Relaxed structures: C2/m CuAl(11-2) on I4/mmm MoSi2(101)

1 cell of CuAl(11-2) on 4 of MoSi2(101), with [1-10] along [010]; the film is strained by +1.5% and −1.1% in the plane and −0.2% along its normal. The learned potential PET-MAD placed the film on the substrate, for up to three pairs of terminations. DFT then relaxed up to 6 Å on each side of the interface, with the rest of the substrate held and the rest of the film rigid, and the same atoms of each slab alone.

The interface (25 Al, 25 Cu, 16 Mo and 32 Si atoms), relaxed in r2SCAN+rVV10:
98
Lattice="-6.3958 0 0 0 -8.4462 0 0 0 38.4" pbc="T T F"
Si -4.796 -5.37 7.529
Si -1.599 -5.37 7.529
Si -3.197 -1.147 7.529
Si 0 -1.147 7.529
Mo -4.795 -7.804 8.425
Mo -1.597 -7.804 8.425
Mo -6.394 -3.581 8.425
Mo -3.196 -3.581 8.425
Si -6.394 -6.036 9.331
Si -3.196 -6.036 9.331
Si -4.795 -1.813 9.331
Si -1.597 -1.813 9.331
Si -3.198 -8.442 10.304
Si 0 -8.442 10.304
Si -4.796 -4.218 10.304
Si -1.599 -4.218 10.304
Mo -4.797 -6.651 11.326
Mo -1.599 -6.651 11.326
Mo -3.198 -2.428 11.326
Mo 0 -2.428 11.326
Si -3.198 -4.848 12.296
Si 0 -4.848 12.296
Si -4.797 -0.625 12.296
Si -1.599 -0.625 12.296
Si -6.394 -7.244 13.269
Si -3.197 -7.247 13.266
Si -4.794 -3.024 13.268
Si -1.599 -3.02 13.269
Mo -4.792 -5.451 14.25
Mo -1.598 -5.445 14.264
Mo -6.391 -1.22 14.258
Mo -3.199 -1.224 14.264
Si -4.789 -7.875 15.267
Si -1.607 -7.873 15.259
Si -3.193 -3.654 15.269
Si -6.381 -3.65 15.256
Si -3.187 -6.044 16.217
Si -0.02 -6.045 16.21
Si -4.806 -1.823 16.212
Si -1.591 -1.817 16.214
Mo -4.801 -4.275 17.179
Mo -1.585 -4.243 17.177
Mo -3.181 -0.029 17.218
Mo -0.021 -0.031 17.18
Si -4.792 -6.749 17.965
Si -3.187 -2.469 18.021
Si -1.604 -6.635 18.133
Si -0.017 -2.477 18.082
Al -4.946 -0.559 19.421
Al -2.98 -4.47 19.568
Cu -4.875 -3.017 19.684
Al -5.533 -5.27 19.769
Al -1.167 -0.01 19.836
Cu -3.392 -7.115 19.869
Cu -2.823 -1.748 20.207
Cu -1.35 -5.856 20.58
Al -0.665 -3.142 20.645
Cu -5.744 -7.297 21.211
Cu -3.738 -0.114 21.875
Al -4.42 -2.59 21.996
Al -3.698 -6.065 22.105
Cu -2.243 -4.047 22.311
Al -1.849 -1.481 22.454
Cu -1.486 -7.455 22.578
Al -0.05 -5.407 22.745
Cu -0.104 -2.925 23.244
Al -5.727 -0.398 23.207
Cu -4.433 -4.35 23.756
Al -3.163 -8.187 24.321
Cu -2.386 -5.71 24.299
Al -2.415 -3.245 24.748
Cu -0.988 -1.157 24.873
Al -0.583 -7.107 25.031
Cu -0.18 -4.607 25.185
Al -5.149 -2.521 25.311
Al -4.404 -6.003 25.691
Cu -5.18 -0.054 25.724
Cu -3.111 -1.425 26.257
Cu -1.052 -2.826 26.807
Al -1.859 -5.312 26.865
Al -1.083 -0.352 27.271
Cu -6.074 -6.685 27.354
Al -5.686 -4.231 27.579
Cu -5.226 -1.727 27.665
Al -3.818 -8.087 27.81
Al -3.108 -3.111 28.142
Cu -3.85 -5.61 28.232
Cu -1.739 -6.906 28.804
Cu -6.103 -8.377 29.304
Al -0.493 -2.399 29.33
Al -5.985 -5.993 29.871
Cu -4.752 -3.805 29.896
Cu -3.927 -7.358 30.137
Al -4.461 -1.379 30.229
Al -1.975 -0.387 30.272
Al -2.639 -5.221 30.437
Cu -2.554 -2.774 30.578
Cu -0.56 -4.128 30.979

The strained slab of C2/m CuAl(11-2) alone (25 Al and 25 Cu atoms), relaxed in r2SCAN+rVV10:
50
Lattice="-6.3958 0 0 0 -8.4462 0 0 0 25.6" pbc="T T F"
Cu -4.938 -2.967 7.052
Al -3.021 -4.344 7.343
Al -5.075 -0.602 7.321
Al -5.556 -5.273 7.355
Cu -3.549 -6.884 7.461
Cu -2.849 -1.858 7.702
Al -1.432 -8.306 7.796
Al -0.694 -3.047 8.073
Cu -1.416 -5.817 8.281
Cu -5.777 -7.217 8.767
Cu -3.68 -0.068 9.397
Al -4.432 -2.653 9.456
Al -3.704 -6.025 9.745
Cu -2.258 -3.988 9.916
Al -1.889 -1.502 10.051
Cu -1.463 -7.462 10.265
Al -0.059 -5.352 10.321
Al -5.705 -0.408 10.714
Cu -0.078 -2.889 10.767
Cu -4.438 -4.301 11.369
Al -3.173 -8.164 11.911
Cu -2.379 -5.669 11.888
Al -2.403 -3.205 12.315
Cu -0.975 -1.117 12.439
Al -0.571 -7.067 12.598
Cu -0.168 -4.567 12.752
Al -5.137 -2.48 12.878
Al -4.392 -5.963 13.257
Cu -5.168 -0.014 13.291
Cu -3.099 -1.385 13.823
Al -1.847 -5.272 14.432
Cu -1.039 -2.786 14.374
Al -1.071 -0.311 14.838
Cu -6.062 -6.644 14.92
Al -5.674 -4.191 15.146
Cu -5.214 -1.687 15.232
Al -3.806 -8.047 15.377
Al -3.096 -3.07 15.708
Cu -3.838 -5.569 15.798
Cu -1.727 -6.865 16.371
Cu -6.091 -8.336 16.87
Al -0.481 -2.358 16.896
Al -5.973 -5.953 17.437
Cu -4.739 -3.765 17.463
Cu -3.915 -7.317 17.704
Al -4.449 -1.338 17.796
Al -1.962 -0.346 17.838
Al -2.627 -5.181 18.004
Cu -2.541 -2.733 18.144
Cu -0.548 -4.088 18.545

The interface (25 Al, 25 Cu, 16 Mo and 32 Si atoms), relaxed in r2SCAN+rVV10:
98
Lattice="-6.3958 0 0 0 -8.4462 0 0 0 38.4" pbc="T T F"
Si -4.796 -5.37 7.61
Si -1.599 -5.37 7.61
Si -3.197 -1.147 7.61
Si 0 -1.147 7.61
Mo -4.795 -7.804 8.507
Mo -1.597 -7.804 8.507
Mo -6.394 -3.581 8.507
Mo -3.196 -3.581 8.507
Si -6.394 -6.036 9.413
Si -3.196 -6.036 9.413
Si -4.795 -1.813 9.413
Si -1.597 -1.813 9.413
Si -3.198 -8.442 10.386
Si 0 -8.442 10.386
Si -4.796 -4.218 10.386
Si -1.599 -4.218 10.386
Mo -4.797 -6.651 11.408
Mo -1.599 -6.651 11.408
Mo -3.198 -2.428 11.408
Mo 0 -2.428 11.408
Si -3.198 -4.848 12.378
Si 0 -4.848 12.378
Si -4.797 -0.625 12.378
Si -1.599 -0.625 12.378
Si -3.198 -7.25 13.35
Si -0.001 -7.244 13.353
Si -4.795 -3.026 13.36
Si -1.598 -3.025 13.354
Mo -1.607 -5.451 14.337
Mo -4.784 -5.45 14.332
Mo -3.195 -1.224 14.349
Mo -0.002 -1.229 14.319
Si -4.781 -7.871 15.322
Si -1.612 -7.877 15.331
Si -0.014 -3.653 15.343
Si -3.185 -3.656 15.359
Si -6.393 -6.055 16.293
Si -3.177 -6.054 16.323
Si -4.796 -1.829 16.308
Si -1.597 -1.84 16.316
Mo -6.394 -0.035 17.145
Mo -4.791 -4.254 17.228
Mo -1.579 -4.281 17.278
Mo -3.228 -0.052 17.373
Si -4.8 -6.616 18.135
Si -1.536 -6.804 18.194
Si -3.172 -2.557 18.187
Si -6.356 -2.545 18.167
Cu -1.335 -0.919 19.187
Cu -5.376 -8.333 19.558
Al -4.149 -4.482 19.808
Cu -3.224 -7.086 19.972
Al -1.426 -5.444 20.299
Cu -1.903 -3.111 20.256
Al -3.47 -1.061 20.33
Al -6.127 -1.75 20.918
Cu -0.982 -7.819 20.97
Al -5.228 -6.574 21.326
Cu -6.116 -4.184 21.428
Cu -4.038 -2.858 21.868
Cu -1.972 -1.417 22.343
Al -2.788 -7.32 22.484
Al -1.963 -3.896 22.754
Cu -0.628 -6.013 22.967
Al -0.153 -0.031 23.17
Cu -6.145 -2.49 23.332
Al -4.734 -4.596 23.452
Al -3.959 -1.123 23.794
Cu -4.764 -7.056 23.863
Cu -2.705 -5.657 24.401
Cu -0.651 -4.284 24.979
Al -1.427 -1.788 25.011
Al -0.686 -6.753 25.39
Cu -5.654 -0.395 25.514
Al -5.25 -2.891 25.673
Cu -4.847 -5.391 25.826
Al -3.42 -7.477 25.952
Al -2.651 -3.991 26.323
Cu -3.442 -1.5 26.363
Cu -1.379 -0.132 26.863
Cu -5.704 -7.171 27.452
Al -0.129 -4.723 27.536
Al -5.746 -1.182 27.929
Cu -4.35 -3.301 27.963
Al -3.877 -5.786 28.141
Cu -3.535 -8.264 28.344
Al -2.097 -1.857 28.491
Cu -2.152 -4.314 28.869
Al -1.244 -7.289 28.973
Cu -0.016 -3.086 29.464
Cu -4.389 -1.657 29.973
Al -5.108 -7.348 30.122
Cu -2.893 -6.196 30.422
Al -4.328 -4.154 30.425
Al -0.541 -5.204 30.542
Al -0.282 -1.008 30.722
Cu -2.228 -2.661 30.805
Al -2.745 -0.155 30.916

The strained slab of C2/m CuAl(11-2) alone (25 Al and 25 Cu atoms), relaxed in r2SCAN+rVV10:
50
Lattice="-6.3958 0 0 0 -8.4462 0 0 0 25.6" pbc="T T F"
Cu -1.118 -1.191 6.867
Cu -5.323 -8.366 7.369
Cu -3.241 -7.074 7.868
Al -3.288 -1.106 7.937
Al -3.821 -4.626 8.09
Al -1.328 -5.61 8.188
Cu -1.831 -3.146 8.212
Cu -1.03 -7.997 8.604
Al -6.058 -1.803 8.651
Al -5.289 -6.662 9.094
Cu -6.056 -4.204 9.157
Cu -3.998 -2.761 9.678
Cu -1.939 -1.42 10.2
Al -2.707 -7.36 10.29
Al -1.933 -3.905 10.586
Cu -0.556 -5.984 10.807
Al -0.113 -0.033 10.902
Cu -6.098 -2.507 11.107
Al -4.686 -4.605 11.202
Al -3.921 -1.119 11.608
Cu -4.721 -7.068 11.651
Cu -2.672 -5.666 12.208
Cu -0.615 -4.288 12.766
Al -1.39 -1.792 12.798
Al -0.65 -6.757 13.176
Cu -5.617 -0.399 13.3
Al -5.213 -2.895 13.459
Cu -4.81 -5.395 13.613
Al -3.383 -7.481 13.739
Al -2.615 -3.995 14.109
Cu -3.405 -1.504 14.15
Cu -1.343 -0.136 14.65
Cu -5.667 -7.175 15.239
Al -0.093 -4.727 15.322
Al -5.71 -1.186 15.716
Cu -4.313 -3.305 15.75
Al -3.84 -5.79 15.928
Cu -3.498 -8.268 16.131
Al -2.06 -1.861 16.277
Cu -2.115 -4.318 16.655
Al -1.208 -7.293 16.76
Cu -6.375 -3.09 17.251
Cu -4.352 -1.661 17.759
Al -5.071 -7.352 17.908
Cu -2.856 -6.2 18.208
Al -4.291 -4.158 18.211
Al -0.504 -5.208 18.329
Al -0.245 -1.012 18.509
Cu -2.191 -2.665 18.592
Al -2.708 -0.159 18.703

The interface (25 Al, 25 Cu, 16 Mo and 32 Si atoms), relaxed in r2SCAN+rVV10:
98
Lattice="-6.3958 0 0 0 -8.4462 0 0 0 38.4" pbc="T T F"
Si -4.796 -5.37 7.571
Si -1.599 -5.37 7.571
Si -3.197 -1.147 7.571
Si 0 -1.147 7.571
Mo -4.795 -7.804 8.467
Mo -1.597 -7.804 8.467
Mo -6.394 -3.581 8.467
Mo -3.196 -3.581 8.467
Si -6.394 -6.036 9.373
Si -3.196 -6.036 9.373
Si -4.795 -1.813 9.373
Si -1.597 -1.813 9.373
Si -3.198 -8.442 10.346
Si 0 -8.442 10.346
Si -4.796 -4.218 10.346
Si -1.599 -4.218 10.346
Mo -4.797 -6.651 11.368
Mo -1.599 -6.651 11.368
Mo -3.198 -2.428 11.368
Mo 0 -2.428 11.368
Si -3.198 -4.848 12.338
Si 0 -4.848 12.338
Si -4.797 -0.625 12.338
Si -1.599 -0.625 12.338
Si -6.393 -7.245 13.314
Si -3.201 -7.25 13.315
Si -4.795 -3.021 13.32
Si -1.599 -3.02 13.313
Mo -4.79 -5.449 14.285
Mo -1.603 -5.447 14.293
Mo -3.192 -1.221 14.308
Mo -0.004 -1.223 14.293
Si -4.791 -7.875 15.32
Si -1.603 -7.878 15.299
Si -3.181 -3.646 15.305
Si -0.018 -3.642 15.299
Si -6.391 -6.047 16.239
Si -3.179 -6.043 16.254
Si -4.805 -1.827 16.266
Si -1.577 -1.821 16.305
Mo -1.571 -4.283 17.241
Mo -4.783 -4.246 17.158
Mo -0.009 -0.036 17.174
Mo -3.215 -0.039 17.299
Si -1.539 -6.769 18.081
Si -4.788 -6.592 18.064
Si -3.173 -2.547 18.085
Si -6.365 -2.546 18.192
Cu -5.111 -8.415 19.418
Al -3.954 -4.506 19.662
Cu -3.14 -7.008 19.832
Cu -1.707 -3.091 20.029
Al -3.062 -0.985 20.051
Al -1.297 -5.445 20.185
Cu -0.892 -7.95 20.409
Al -6.024 -1.733 20.655
Al -5.142 -6.598 21.119
Cu -5.959 -4.149 21.225
Cu -3.885 -2.781 21.594
Cu -1.797 -1.393 22.136
Al -2.572 -7.319 22.232
Al -1.835 -3.851 22.538
Cu -0.468 -5.955 22.749
Al -0.004 -8.417 22.86
Cu -5.98 -2.437 23.1
Al -4.554 -4.54 23.212
Al -3.804 -1.089 23.547
Cu -4.6 -7.029 23.6
Cu -2.553 -5.624 24.162
Cu -0.493 -4.247 24.733
Al -1.268 -1.751 24.765
Al -0.528 -6.715 25.143
Cu -5.496 -0.357 25.267
Al -5.091 -2.853 25.426
Cu -4.689 -5.353 25.58
Al -3.261 -7.44 25.706
Al -2.516 -3.957 26.086
Cu -3.289 -1.462 26.115
Cu -1.227 -0.098 26.648
Cu -5.556 -7.141 27.206
Al -6.352 -4.649 27.274
Cu -4.19 -3.264 27.729
Al -5.597 -1.15 27.682
Al -3.78 -5.741 27.942
Cu -3.382 -8.23 28.092
Al -1.955 -1.851 28.236
Al -1.225 -6.877 28.499
Cu -1.973 -4.334 28.582
Cu -6.257 -3.036 29.218
Cu -4.237 -1.611 29.717
Al -4.974 -7.336 29.868
Al -4.198 -4.088 30.188
Cu -2.812 -6.131 30.266
Cu -2.083 -2.699 30.531
Al -0.56 -4.895 30.604
Al -0.102 -1.087 30.627
Al -2.613 -0.158 30.635
Cu -0.701 -7.235 30.957

The strained slab of C2/m CuAl(11-2) alone (25 Al and 25 Cu atoms), relaxed in r2SCAN+rVV10:
50
Lattice="-6.3958 0 0 0 -8.4462 0 0 0 25.6" pbc="T T F"
Cu -5.013 -8.358 7.046
Cu -3.04 -6.991 7.426
Al -2.916 -0.999 7.509
Al -3.651 -4.593 7.661
Al -1.143 -5.581 7.753
Cu -1.686 -3.135 7.856
Cu -0.848 -8.012 8.075
Al -6.04 -1.751 8.14
Al -5.132 -6.594 8.641
Cu -5.895 -4.137 8.695
Cu -3.864 -2.676 9.169
Al -2.508 -7.301 9.835
Cu -1.773 -1.375 9.778
Al -1.8 -3.857 10.181
Al -6.335 -8.424 10.429
Cu -0.381 -5.92 10.361
Cu -5.939 -2.449 10.642
Al -4.524 -4.539 10.744
Al -3.77 -1.067 11.137
Cu -4.548 -7.018 11.179
Cu -2.517 -5.617 11.768
Cu -0.449 -4.238 12.309
Al -1.225 -1.742 12.341
Al -0.484 -6.706 12.72
Cu -5.452 -0.348 12.844
Al -5.048 -2.845 13.003
Cu -4.645 -5.344 13.157
Al -3.218 -7.431 13.283
Al -2.473 -3.948 13.662
Cu -3.246 -1.454 13.692
Cu -1.183 -0.089 14.225
Cu -5.513 -7.132 14.782
Al -6.308 -4.64 14.85
Cu -4.147 -3.256 15.305
Al -5.554 -1.141 15.259
Al -3.737 -5.732 15.518
Cu -3.339 -8.221 15.669
Al -1.912 -1.843 15.812
Al -1.181 -6.868 16.075
Cu -1.93 -4.325 16.159
Cu -6.214 -3.027 16.794
Cu -4.194 -1.602 17.294
Al -4.931 -7.327 17.445
Cu -2.768 -6.122 17.843
Al -4.154 -4.08 17.765
Cu -2.04 -2.69 18.108
Al -0.517 -4.886 18.181
Al -0.059 -1.078 18.203
Al -2.57 -0.15 18.212
Cu -0.657 -7.226 18.534
